Relaxed structures from a DFT study of Al at the Σ7 (111) twist grain boundary in fcc Cu

They can include metastable forms and reference structures, such as a clean host or a free molecule. Learned potentials proposed many of the starting structures, and made any amorphous part.

A periodic cell (AlCu272), relaxed in r2SCAN with the first 42 atoms held:
273
Lattice="10.0342 5.7932 0 -10.0342 5.7932 0 0.9193 1.8469 27.0566" pbc="T T T"
Cu -2.649 2.04 0.041
Cu -4.966 2.892 0.038
Cu 1.723 2.892 0.038
Cu -0.711 3.716 0.015
Cu 5.978 3.716 0.015
Cu -7.898 6.226 0.034
Cu -1.209 6.226 0.034
Cu 5.481 6.226 0.034
Cu -5.994 7.833 0.041
Cu 0.696 7.833 0.041
Cu -1.621 8.685 0.038
Cu 2.634 9.509 0.015
Cu -0.296 1.278 0.087
Cu -3.052 4.601 0.088
Cu 3.637 4.601 0.088
Cu -5.489 5.315 0.107
Cu 1.201 5.315 0.107
Cu 7.89 5.315 0.107
Cu -3.64 7.071 0.087
Cu 3.049 7.071 0.087
Cu 0.293 10.394 0.088
Cu 1.228 2.668 24.914
Cu -2.705 5.989 24.91
Cu 3.984 5.988 24.91
Cu -4.551 7.746 24.891
Cu 2.138 7.746 24.891
Cu 8.828 7.746 24.891
Cu -2.117 8.461 24.914
Cu 4.572 8.461 24.914
Cu 0.64 11.782 24.91
Cu 3.565 3.552 24.982
Cu -0.69 4.374 24.962
Cu -5.063 5.232 24.956
Cu 1.626 5.232 24.956
Cu -6.964 6.836 24.963
Cu -0.274 6.836 24.963
Cu 6.415 6.836 24.963
Cu 0.22 9.345 24.982
Cu 6.91 9.345 24.982
Cu -4.034 10.167 24.962
Cu 2.655 10.167 24.962
Cu -1.718 11.024 24.956
Cu 2.633 1.785 2.119
Cu 0.251 2.63 2.111
Cu -2.137 3.434 2.108
Cu 4.552 3.434 2.108
Cu -4.52 4.264 2.134
Cu 2.169 4.264 2.134
Cu -6.939 5.096 2.115
Cu -0.249 5.096 2.115
Cu 6.44 5.096 2.115
Cu -9.315 5.941 2.13
Cu -2.625 5.941 2.13
Cu 4.065 5.941 2.13
Cu -5.021 6.749 2.132
Cu 1.669 6.748 2.133
Cu 8.358 6.749 2.133
Cu -0.711 7.578 2.12
Cu 5.979 7.578 2.12
Cu -3.093 8.424 2.111
Cu 3.597 8.423 2.111
Cu 1.207 9.227 2.108
Cu -1.176 10.057 2.135
Cu 1.2 1.513 4.182
Cu -1.186 2.336 4.181
Cu -3.573 3.16 4.183
Cu 3.116 3.159 4.184
Cu -5.967 3.993 4.181
Cu 0.723 3.993 4.182
Cu -1.669 4.817 4.179
Cu 5.02 4.817 4.18
Cu -4.055 5.647 4.189
Cu 2.635 5.645 4.189
Cu 9.324 5.646 4.19
Cu -6.448 6.471 4.184
Cu 0.242 6.471 4.184
Cu 6.931 6.471 4.185
Cu -2.144 7.306 4.183
Cu 4.546 7.305 4.182
Cu -4.53 8.129 4.18
Cu 2.159 8.129 4.18
Cu -0.228 8.953 4.184
Cu -2.622 9.787 4.183
Cu 1.675 10.61 4.179
Cu -0.234 1.23 6.246
Cu 1.677 2.884 6.246
Cu -0.713 3.713 6.245
Cu -3.101 4.538 6.245
Cu 3.588 4.536 6.246
Cu -5.489 5.367 6.245
Cu 1.2 5.366 6.248
Cu 7.889 5.366 6.249
Cu -7.881 6.194 6.242
Cu -1.189 6.194 6.243
Cu 5.499 6.193 6.244
Cu -3.578 7.024 6.246
Cu 3.111 7.022 6.244
Cu -5.967 7.848 6.247
Cu 0.723 7.848 6.247
Cu 7.412 7.848 6.248
Cu -1.667 8.677 6.247
Cu 5.022 8.677 6.243
Cu -4.058 9.506 6.245
Cu 2.632 9.506 6.242
Cu 0.243 10.33 6.247
Cu 0.238 2.608 8.309
Cu -2.148 3.431 8.311
Cu 4.54 3.431 8.313
Cu -4.535 4.255 8.304
Cu 2.153 4.254 8.31
Cu -6.922 5.09 8.303
Cu -0.231 5.089 8.308
Cu 6.457 5.089 8.309
Cu -2.623 5.915 8.301
Cu 4.064 5.913 8.302
Cu -5.01 6.744 8.31
Cu 1.679 6.743 8.311
Cu 8.368 6.744 8.314
Cu -7.403 7.568 8.308
Cu -0.712 7.567 8.31
Cu 5.976 7.567 8.308
Cu -3.107 8.401 8.309
Cu 3.583 8.4 8.303
Cu 1.196 9.225 8.31
Cu -1.191 10.047 8.311
Cu 0.719 11.708 8.302
Cu 1.185 1.504 10.359
Cu -1.196 2.334 10.386
Cu -3.585 3.138 10.378
Cu 3.101 3.139 10.383
Cu 0.72 3.983 10.377
Cu -1.659 4.812 10.36
Cu 5.029 4.811 10.362
Cu -4.052 5.621 10.357
Cu 2.634 5.618 10.362
Cu -6.432 6.468 10.371
Cu 0.259 6.463 10.379
Cu 6.947 6.466 10.378
Cu -2.157 7.298 10.359
Cu 4.529 7.295 10.354
Cu -4.543 8.126 10.384
Cu 2.146 8.124 10.378
Cu -0.241 8.931 10.382
Cu -2.625 9.776 10.375
Cu 4.065 9.776 10.362
Cu 1.683 10.606 10.355
Cu -0.712 11.413 10.364
Cu -3.042 4.493 12.405
Cu 3.649 4.495 12.411
Cu -5.473 5.347 12.439
Cu -7.878 6.24 12.383
Cu -1.193 6.243 12.388
Cu 5.503 6.246 12.386
Cu -3.627 6.964 12.404
Cu 3.065 6.958 12.401
Cu 9.756 6.955 12.409
Cu 4.982 8.668 12.44
Cu 2.649 9.511 12.433
Cu 0.301 10.28 12.408
Cu 1.627 2.873 12.459
Cu -0.688 3.727 12.457
Cu 1.22 5.333 12.464
Cu 7.907 5.335 12.46
Cu 0.716 7.84 12.477
Cu 7.414 7.847 12.478
Cu -5.974 7.853 12.476
Cu -1.717 8.669 12.455
Cu -4.034 9.52 12.453
Cu 0.261 1.646 14.646
Cu 2.631 2.392 14.602
Cu -1.742 3.251 14.592
Cu 0.691 4.073 14.574
Cu 3.027 4.943 14.639
Cu -3.637 4.965 14.639
Cu -5.497 6.587 14.586
Cu 1.187 6.577 14.592
Cu 7.876 6.577 14.589
Cu -3.071 7.436 14.641
Cu 3.61 7.406 14.649
Cu -0.714 8.184 14.597
Cu 5.981 8.172 14.596
Cu -5.085 9.044 14.588
Cu 1.593 9.044 14.584
Cu -2.652 9.866 14.568
Al 4.037 9.866 14.553
Cu -0.319 10.75 14.633
Cu -1.218 5.676 14.666
Cu 5.461 5.666 14.66
Cu 2.096 11.482 14.667
Cu -0.267 2.996 16.674
Cu 2.119 3.8 16.672
Cu -2.182 4.627 16.697
Cu 4.501 4.63 16.692
Cu -6.461 5.468 16.679
Cu 0.23 5.459 16.678
Cu 6.922 5.461 16.67
Cu -4.079 6.308 16.689
Cu 2.604 6.298 16.691
Cu 9.3 6.303 16.685
Cu -8.378 7.12 16.696
Cu -1.689 7.113 16.691
Cu 5.004 7.11 16.695
Cu -5.995 7.948 16.679
Cu 0.692 7.939 16.678
Cu 7.39 7.941 16.679
Cu -3.615 8.791 16.666
Cu 3.072 8.781 16.677
Cu -1.224 9.59 16.662
Cu 5.474 9.591 16.673
Cu 1.155 10.42 16.695
Cu 1.17 2.71 18.745
Cu 3.557 3.535 18.749
Cu -0.738 4.364 18.748
Cu 5.951 4.366 18.742
Cu -5.036 5.19 18.745
Cu 1.653 5.19 18.747
Cu -0.262 6.842 18.748
Cu 6.431 6.844 18.747
Cu -4.563 7.679 18.743
Cu 2.125 7.676 18.747
Cu 8.82 7.676 18.744
Cu -2.176 8.502 18.738
Cu 4.515 8.503 18.745
Cu 0.212 9.324 18.747
Cu 2.607 10.158 18.747
Cu -1.69 10.983 18.739
Cu -3.13 3.53 18.751
Cu -2.651 6.016 18.752
Cu 4.038 6.019 18.753
Cu -6.948 6.847 18.751
Cu 0.697 11.811 18.752
Cu -1.695 3.258 20.814
Cu 0.698 4.093 20.811
Cu -3.604 4.915 20.816
Cu 3.085 4.917 20.817
Cu -1.218 5.74 20.814
Cu 5.472 5.74 20.812
Cu -5.52 6.575 20.81
Cu 1.167 6.575 20.811
Cu 7.859 6.574 20.808
Cu -3.129 7.4 20.804
Cu 3.56 7.401 20.807
Cu 10.25 7.4 20.807
Cu -7.433 8.229 20.816
Cu -0.745 8.228 20.812
Cu 5.945 8.227 20.815
Cu -5.041 9.054 20.811
Cu 1.648 9.054 20.813
Cu -2.647 9.886 20.806
Cu 4.043 9.886 20.813
Cu -0.259 10.709 20.814
Cu 2.128 11.534 20.814
Cu -0.246 2.997 22.863
Cu 2.135 3.828 22.889
Cu -2.164 4.63 22.886
Cu 4.525 4.63 22.886
Cu 0.217 5.476 22.877
Cu 6.906 5.475 22.876
Cu -4.091 6.305 22.864
Cu 2.597 6.305 22.864
Cu -8.386 7.114 22.868
Cu -1.697 7.114 22.867
Cu 4.992 7.113 22.868
Cu -6.009 7.958 22.882
Cu 0.679 7.958 22.881
Cu 7.369 7.957 22.882
Cu -3.591 8.79 22.861
Cu 3.098 8.79 22.863
Cu -1.21 9.62 22.887
Cu 5.48 9.62 22.89
Cu 1.18 10.424 22.886
Cu 3.562 11.269 22.878
Cu -0.747 12.098 22.864

A periodic cell (AlCu272), relaxed in r2SCAN with the first 42 atoms held:
273
Lattice="10.0342 5.7932 0 -10.0342 5.7932 0 0.9193 1.8469 27.0566" pbc="T T T"
Cu -2.649 2.04 0.041
Cu -4.966 2.892 0.038
Cu 1.723 2.892 0.038
Cu -0.711 3.716 0.015
Cu 5.978 3.716 0.015
Cu -7.898 6.226 0.034
Cu -1.209 6.226 0.034
Cu 5.481 6.226 0.034
Cu -5.994 7.833 0.041
Cu 0.696 7.833 0.041
Cu -1.621 8.685 0.038
Cu 2.634 9.509 0.015
Cu -0.296 1.278 0.087
Cu -3.052 4.601 0.088
Cu 3.637 4.601 0.088
Cu -5.489 5.315 0.107
Cu 1.201 5.315 0.107
Cu 7.89 5.315 0.107
Cu -3.64 7.071 0.087
Cu 3.049 7.071 0.087
Cu 0.293 10.394 0.088
Cu 1.228 2.668 24.914
Cu -2.705 5.989 24.91
Cu 3.984 5.988 24.91
Cu -4.551 7.746 24.891
Cu 2.138 7.746 24.891
Cu 8.828 7.746 24.891
Cu -2.117 8.461 24.914
Cu 4.572 8.461 24.914
Cu 0.64 11.782 24.91
Cu 3.565 3.552 24.982
Cu -0.69 4.374 24.962
Cu -5.063 5.232 24.956
Cu 1.626 5.232 24.956
Cu -6.964 6.836 24.963
Cu -0.274 6.836 24.963
Cu 6.415 6.836 24.963
Cu 0.22 9.345 24.982
Cu 6.91 9.345 24.982
Cu -4.034 10.167 24.962
Cu 2.655 10.167 24.962
Cu -1.718 11.024 24.956
Cu 2.634 1.785 2.12
Cu 0.252 2.63 2.111
Cu -2.137 3.434 2.108
Cu 4.552 3.434 2.109
Cu -4.52 4.265 2.135
Cu 2.169 4.264 2.135
Cu -6.939 5.097 2.115
Cu -0.249 5.096 2.115
Cu 6.44 5.096 2.116
Cu -9.315 5.941 2.13
Cu -2.625 5.941 2.13
Cu 4.065 5.941 2.13
Cu -5.02 6.749 2.133
Cu 1.669 6.749 2.133
Cu 8.358 6.749 2.133
Cu -0.711 7.578 2.119
Cu 5.978 7.579 2.119
Cu -3.093 8.423 2.111
Cu 3.597 8.424 2.111
Cu 1.207 9.227 2.108
Cu -1.176 10.057 2.134
Cu 1.201 1.513 4.183
Cu -1.185 2.336 4.18
Cu -3.572 3.16 4.183
Cu 3.117 3.16 4.185
Cu -5.966 3.995 4.183
Cu 0.724 3.994 4.183
Cu -1.669 4.817 4.18
Cu 5.02 4.817 4.181
Cu -4.054 5.647 4.19
Cu 2.635 5.646 4.19
Cu 9.324 5.646 4.189
Cu -6.447 6.472 4.186
Cu 0.243 6.471 4.183
Cu 6.932 6.471 4.184
Cu -2.144 7.306 4.183
Cu 4.546 7.307 4.183
Cu -4.53 8.129 4.182
Cu 2.16 8.13 4.179
Cu -0.228 8.953 4.183
Cu -2.622 9.786 4.183
Cu 1.675 10.611 4.18
Cu -0.233 1.23 6.245
Cu 1.678 2.884 6.247
Cu -0.711 3.712 6.243
Cu -3.1 4.538 6.245
Cu 3.589 4.538 6.248
Cu -5.488 5.368 6.25
Cu 1.201 5.367 6.248
Cu 7.889 5.367 6.247
Cu -7.879 6.195 6.245
Cu -1.189 6.194 6.243
Cu 5.499 6.195 6.243
Cu -3.578 7.024 6.248
Cu 3.112 7.025 6.245
Cu 0.723 7.849 6.244
Cu 7.413 7.848 6.245
Cu -1.667 8.677 6.246
Cu 5.024 8.679 6.244
Cu -4.058 9.506 6.246
Cu 2.632 9.507 6.244
Cu 0.243 10.331 6.245
Cu -5.966 7.849 6.251
Cu 0.239 2.606 8.308
Cu -2.147 3.432 8.309
Cu 4.54 3.433 8.316
Cu -4.532 4.258 8.31
Cu 2.153 4.255 8.311
Cu -6.92 5.091 8.309
Cu -0.231 5.088 8.305
Cu 6.456 5.092 8.308
Cu -2.622 5.916 8.303
Cu 4.065 5.917 8.303
Cu -5.008 6.746 8.316
Cu 1.68 6.745 8.31
Cu 8.369 6.745 8.309
Cu -7.401 7.568 8.314
Cu -0.711 7.569 8.307
Cu 5.978 7.57 8.307
Cu -3.106 8.403 8.31
Cu 3.587 8.404 8.306
Cu 1.196 9.225 8.309
Cu -1.193 10.051 8.307
Cu 0.72 11.708 8.303
Cu 1.185 1.504 10.361
Cu -1.199 2.333 10.381
Cu -3.585 3.139 10.38
Cu 3.101 3.138 10.388
Cu 0.718 3.98 10.375
Cu -1.662 4.807 10.358
Cu 5.028 4.815 10.364
Cu -4.053 5.622 10.366
Cu 2.636 5.617 10.363
Cu -6.429 6.466 10.383
Cu 0.255 6.459 10.373
Cu 6.948 6.468 10.375
Cu -2.163 7.298 10.357
Cu 4.536 7.299 10.356
Cu -4.543 8.131 10.39
Cu 2.155 8.129 10.379
Cu -0.246 8.939 10.377
Cu -2.628 9.781 10.375
Cu 4.07 9.779 10.374
Cu 1.687 10.611 10.359
Cu -0.714 11.419 10.361
Cu -3.049 4.484 12.409
Cu 3.653 4.488 12.415
Cu -1.209 6.23 12.384
Cu 5.511 6.243 12.387
Cu -7.877 6.253 12.391
Cu -3.633 6.959 12.411
Cu 3.085 6.951 12.405
Cu 9.749 6.972 12.405
Cu 0.301 10.309 12.408
Cu 1.629 2.876 12.459
Cu -0.69 3.727 12.452
Cu -5.471 5.338 12.464
Cu 1.224 5.328 12.469
Cu 7.908 5.337 12.461
Cu -5.971 7.847 12.484
Al 0.719 7.846 12.497
Cu 7.409 7.847 12.477
Cu -1.727 8.668 12.461
Cu 4.973 8.669 12.455
Cu -4.036 9.52 12.456
Cu 2.66 9.533 12.457
Cu 0.269 1.633 14.646
Cu 2.631 2.388 14.6
Cu -1.744 3.25 14.588
Cu 0.688 4.064 14.575
Cu 3.029 4.948 14.641
Cu -3.657 4.956 14.637
Cu -5.504 6.578 14.592
Cu 1.184 6.565 14.615
Cu 7.875 6.579 14.589
Cu -3.077 7.433 14.647
Cu -0.72 8.19 14.617
Cu 5.975 8.181 14.597
Cu -5.087 9.041 14.591
Cu 1.612 9.045 14.608
Cu -2.655 9.87 14.573
Cu 4.042 9.865 14.574
Cu -0.314 10.748 14.643
Cu -1.229 5.673 14.668
Cu 5.456 5.672 14.662
Cu 3.612 7.427 14.65
Cu 2.118 11.464 14.665
Cu -0.271 2.992 16.67
Cu 2.12 3.798 16.668
Cu -2.188 4.625 16.694
Cu 4.504 4.625 16.693
Cu -6.46 5.458 16.674
Cu 0.228 5.456 16.683
Cu 6.92 5.461 16.673
Cu -4.083 6.302 16.686
Cu 2.61 6.301 16.694
Cu 9.296 6.304 16.688
Cu -8.377 7.113 16.692
Cu -1.688 7.111 16.698
Cu 5.003 7.112 16.693
Cu -5.995 7.941 16.677
Cu 0.695 7.941 16.691
Cu 7.384 7.941 16.676
Cu -3.612 8.787 16.671
Cu 3.077 8.787 16.676
Cu -1.225 9.593 16.673
Cu 5.467 9.589 16.666
Cu 1.157 10.422 16.699
Cu 1.169 2.708 18.741
Cu -3.133 3.529 18.748
Cu 3.557 3.53 18.747
Cu -0.74 4.362 18.747
Cu 5.952 4.363 18.744
Cu -5.036 5.188 18.741
Cu 1.654 5.189 18.746
Cu -6.948 6.842 18.747
Cu 6.431 6.842 18.747
Cu -4.561 7.676 18.743
Cu 2.129 7.676 18.749
Cu 8.816 7.677 18.744
Cu -2.174 8.501 18.744
Cu 4.516 8.5 18.742
Cu 2.606 10.156 18.746
Cu -1.691 10.983 18.744
Cu -2.651 6.015 18.752
Cu 4.042 6.015 18.753
Cu -0.259 6.841 18.753
Cu 0.212 9.324 18.753
Cu 0.694 11.811 18.752
Cu -1.697 3.259 20.812
Cu 0.697 4.092 20.809
Cu -3.605 4.914 20.814
Cu 3.085 4.915 20.815
Cu -1.219 5.739 20.814
Cu 5.473 5.739 20.813
Cu -5.521 6.574 20.808
Cu 1.169 6.574 20.812
Cu 7.859 6.574 20.809
Cu -3.129 7.399 20.805
Cu 3.561 7.399 20.807
Cu 10.249 7.4 20.805
Cu -7.434 8.227 20.813
Cu -0.744 8.227 20.817
Cu 5.945 8.226 20.814
Cu -5.041 9.052 20.811
Cu 1.649 9.052 20.815
Cu -2.646 9.885 20.809
Cu 4.043 9.885 20.808
Cu -0.26 10.709 20.817
Cu 2.127 11.533 20.812
Cu -0.247 2.997 22.862
Cu 2.135 3.826 22.888
Cu -2.165 4.629 22.886
Cu 4.525 4.629 22.886
Cu 0.216 5.475 22.877
Cu 6.907 5.475 22.877
Cu -4.092 6.304 22.863
Cu 2.598 6.304 22.864
Cu -8.386 7.113 22.868
Cu -1.697 7.113 22.869
Cu 4.993 7.113 22.868
Cu -6.01 7.957 22.881
Cu 0.68 7.957 22.883
Cu 7.37 7.957 22.882
Cu -3.592 8.79 22.862
Cu 3.099 8.789 22.863
Cu -1.209 9.62 22.889
Cu 5.48 9.619 22.888
Cu 1.181 10.423 22.887
Cu 3.561 11.268 22.876
Cu -0.747 12.098 22.864

A periodic cell (AlCu272), relaxed in r2SCAN with the first 42 atoms held:
273
Lattice="10.0342 5.7932 0 -10.0342 5.7932 0 0.9193 1.8469 27.0566" pbc="T T T"
Cu -2.649 2.04 0.041
Cu -4.966 2.892 0.038
Cu 1.723 2.892 0.038
Cu -0.711 3.716 0.015
Cu 5.978 3.716 0.015
Cu -7.898 6.226 0.034
Cu -1.209 6.226 0.034
Cu 5.481 6.226 0.034
Cu -5.994 7.833 0.041
Cu 0.696 7.833 0.041
Cu -1.621 8.685 0.038
Cu 2.634 9.509 0.015
Cu -0.296 1.278 0.087
Cu -3.052 4.601 0.088
Cu 3.637 4.601 0.088
Cu -5.489 5.315 0.107
Cu 1.201 5.315 0.107
Cu 7.89 5.315 0.107
Cu -3.64 7.071 0.087
Cu 3.049 7.071 0.087
Cu 0.293 10.394 0.088
Cu 1.228 2.668 24.914
Cu -2.705 5.989 24.91
Cu 3.984 5.988 24.91
Cu -4.551 7.746 24.891
Cu 2.138 7.746 24.891
Cu 8.828 7.746 24.891
Cu -2.117 8.461 24.914
Cu 4.572 8.461 24.914
Cu 0.64 11.782 24.91
Cu 3.565 3.552 24.982
Cu -0.69 4.374 24.962
Cu -5.063 5.232 24.956
Cu 1.626 5.232 24.956
Cu -6.964 6.836 24.963
Cu -0.274 6.836 24.963
Cu 6.415 6.836 24.963
Cu 0.22 9.345 24.982
Cu 6.91 9.345 24.982
Cu -4.034 10.167 24.962
Cu 2.655 10.167 24.962
Cu -1.718 11.024 24.956
Cu 2.634 1.783 2.119
Cu 0.252 2.628 2.112
Cu -2.137 3.431 2.108
Cu 4.552 3.432 2.108
Cu -4.52 4.262 2.134
Cu 2.169 4.262 2.134
Cu -6.939 5.094 2.115
Cu -0.249 5.094 2.115
Cu 6.441 5.094 2.116
Cu -9.314 5.939 2.13
Cu -2.624 5.939 2.13
Cu 4.065 5.939 2.13
Cu -5.02 6.747 2.133
Cu 1.67 6.747 2.133
Cu 8.359 6.747 2.134
Cu -0.711 7.577 2.12
Cu 5.979 7.576 2.12
Cu -3.093 8.422 2.111
Cu 3.597 8.421 2.111
Cu 1.208 9.225 2.108
Cu -1.175 10.055 2.135
Cu 1.202 1.508 4.183
Cu -1.185 2.332 4.181
Cu -3.572 3.156 4.184
Cu 3.117 3.155 4.184
Cu -5.965 3.989 4.181
Cu 0.723 3.989 4.182
Cu -1.669 4.813 4.179
Cu 5.021 4.813 4.18
Cu -4.054 5.643 4.188
Cu 2.636 5.642 4.189
Cu 9.325 5.642 4.191
Cu -6.447 6.467 4.183
Cu 0.243 6.467 4.184
Cu 6.933 6.467 4.186
Cu -2.143 7.303 4.183
Cu 4.547 7.302 4.183
Cu -4.53 8.126 4.18
Cu 2.16 8.125 4.18
Cu -0.227 8.949 4.185
Cu -2.621 9.783 4.184
Cu 1.676 10.606 4.18
Cu -0.233 1.224 6.247
Cu 1.677 2.878 6.245
Cu -0.712 3.707 6.244
Cu -3.1 4.532 6.246
Cu 3.589 4.531 6.246
Cu -5.488 5.361 6.245
Cu 1.202 5.361 6.247
Cu -7.879 6.188 6.243
Cu -1.188 6.189 6.242
Cu 5.501 6.188 6.245
Cu -3.577 7.019 6.245
Cu 3.114 7.016 6.245
Cu -5.966 7.842 6.246
Cu 0.725 7.843 6.247
Cu 7.413 7.842 6.249
Cu -1.666 8.672 6.247
Cu 5.024 8.671 6.246
Cu -4.057 9.5 6.246
Cu 2.634 9.5 6.244
Cu 0.245 10.325 6.248
Cu 7.891 5.361 6.251
Cu 0.237 2.603 8.308
Cu -2.149 3.426 8.313
Cu 4.541 3.422 8.313
Cu -4.534 4.249 8.308
Cu 2.155 4.247 8.309
Cu -6.919 5.082 8.305
Cu -0.23 5.084 8.305
Cu 6.459 5.082 8.311
Cu -2.62 5.909 8.3
Cu 4.067 5.904 8.303
Cu -5.009 6.736 8.31
Cu 1.683 6.735 8.31
Cu 8.37 6.738 8.315
Cu -7.403 7.562 8.307
Cu -0.708 7.562 8.309
Cu 5.978 7.56 8.311
Cu -3.104 8.394 8.309
Cu 3.585 8.391 8.306
Cu 1.2 9.217 8.312
Cu -1.188 10.041 8.313
Cu 0.722 11.701 8.304
Cu 1.181 1.501 10.356
Cu -1.199 2.327 10.388
Cu -3.585 3.127 10.385
Cu 3.101 3.132 10.384
Cu 0.721 3.977 10.374
Cu -1.653 4.805 10.358
Cu 5.031 4.799 10.362
Cu -4.047 5.613 10.36
Cu 2.637 5.609 10.363
Cu -6.437 6.462 10.371
Cu 0.265 6.457 10.375
Cu 6.949 6.456 10.38
Cu -2.151 7.29 10.357
Cu 4.53 7.282 10.358
Cu -4.54 8.121 10.385
Cu 2.149 8.112 10.383
Cu -0.238 8.922 10.383
Cu -2.622 9.768 10.378
Cu 4.063 9.761 10.369
Cu 1.682 10.595 10.36
Cu -0.71 11.406 10.366
Cu -3.019 4.477 12.413
Cu 3.651 4.485 12.412
Cu -7.899 6.238 12.381
Cu -1.179 6.232 12.383
Cu 5.505 6.226 12.385
Cu 3.065 6.946 12.409
Cu 9.748 6.948 12.409
Cu -3.606 6.958 12.406
Cu 0.298 10.269 12.411
Cu 1.63 2.868 12.458
Cu -0.678 3.71 12.454
Al -5.472 5.329 12.481
Cu 1.222 5.327 12.462
Cu 7.908 5.327 12.464
Cu -5.973 7.846 12.488
Cu 0.718 7.834 12.479
Cu 7.41 7.834 12.483
Cu 4.974 8.643 12.462
Cu -1.712 8.662 12.457
Cu -4.03 9.509 12.457
Cu 2.65 9.495 12.455
Cu 0.273 1.646 14.642
Cu 2.631 2.41 14.608
Cu -1.745 3.254 14.588
Cu 0.688 4.08 14.572
Cu -3.663 4.959 14.639
Cu 3.028 4.963 14.636
Cu -5.502 6.598 14.618
Cu 1.179 6.58 14.591
Cu 7.878 6.58 14.592
Cu -3.076 7.444 14.649
Cu 3.607 7.431 14.649
Cu -0.715 8.19 14.6
Cu 5.977 8.182 14.606
Cu 1.596 9.046 14.594
Cu -5.086 9.058 14.595
Cu -2.65 9.873 14.572
Cu 4.031 9.857 14.589
Cu -0.307 10.758 14.635
Cu -1.238 5.679 14.664
Cu 5.459 5.682 14.667
Cu 2.125 11.476 14.665
Cu -0.27 2.999 16.668
Cu 2.118 3.807 16.67
Cu -2.189 4.63 16.693
Cu 4.5 4.637 16.695
Cu -6.459 5.465 16.685
Cu 0.227 5.465 16.673
Cu 6.919 5.466 16.674
Cu -4.081 6.308 16.695
Cu 2.604 6.307 16.688
Cu 9.299 6.308 16.685
Cu -8.375 7.118 16.692
Cu -1.689 7.117 16.693
Cu 4.999 7.121 16.695
Cu 0.691 7.945 16.679
Cu 7.385 7.946 16.679
Cu -5.997 7.954 16.689
Cu -3.616 8.795 16.672
Cu 3.07 8.79 16.678
Cu -1.224 9.597 16.664
Cu 5.465 9.596 16.673
Cu 1.159 10.425 16.692
Cu 1.17 2.712 18.741
Cu -3.132 3.534 18.749
Cu -0.738 4.367 18.744
Cu 5.95 4.369 18.745
Cu -5.034 5.193 18.749
Cu 1.652 5.194 18.744
Cu -0.26 6.846 18.748
Cu 6.43 6.846 18.747
Cu -4.562 7.681 18.747
Cu 2.125 7.68 18.746
Cu 8.818 7.68 18.743
Cu -2.175 8.506 18.74
Cu 4.513 8.506 18.744
Cu 0.212 9.328 18.746
Cu 2.606 10.161 18.748
Cu -1.691 10.987 18.74
Cu 0.695 11.814 18.75
Cu 3.555 3.538 18.751
Cu -2.649 6.02 18.753
Cu 4.038 6.022 18.752
Cu -6.948 6.847 18.752
Cu -1.696 3.262 20.811
Cu 0.698 4.095 20.808
Cu -3.604 4.917 20.817
Cu 3.084 4.92 20.816
Cu -1.218 5.741 20.813
Cu 5.471 5.743 20.813
Cu -5.521 6.577 20.812
Cu 1.168 6.577 20.81
Cu 7.858 6.577 20.808
Cu -3.129 7.403 20.805
Cu 3.559 7.403 20.806
Cu 10.25 7.402 20.805
Cu -7.434 8.231 20.815
Cu -0.745 8.23 20.812
Cu 5.945 8.23 20.814
Cu -5.042 9.056 20.812
Cu 1.647 9.056 20.812
Cu -2.647 9.889 20.807
Cu 4.042 9.889 20.811
Cu -0.26 10.711 20.813
Cu 2.126 11.536 20.814
Cu -0.247 2.998 22.861
Cu 2.135 3.828 22.889
Cu -2.164 4.631 22.886
Cu 4.525 4.631 22.886
Cu 0.217 5.476 22.877
Cu 6.906 5.477 22.876
Cu -4.091 6.306 22.864
Cu 2.597 6.307 22.864
Cu -8.386 7.115 22.868
Cu -1.697 7.115 22.868
Cu 4.992 7.115 22.868
Cu -6.01 7.959 22.883
Cu 0.679 7.959 22.881
Cu 7.369 7.958 22.881
Cu -3.592 8.792 22.862
Cu 3.097 8.792 22.863
Cu -1.21 9.621 22.887
Cu 5.48 9.621 22.889
Cu 1.179 10.424 22.886
Cu 3.561 11.27 22.878
Cu -0.747 12.099 22.863
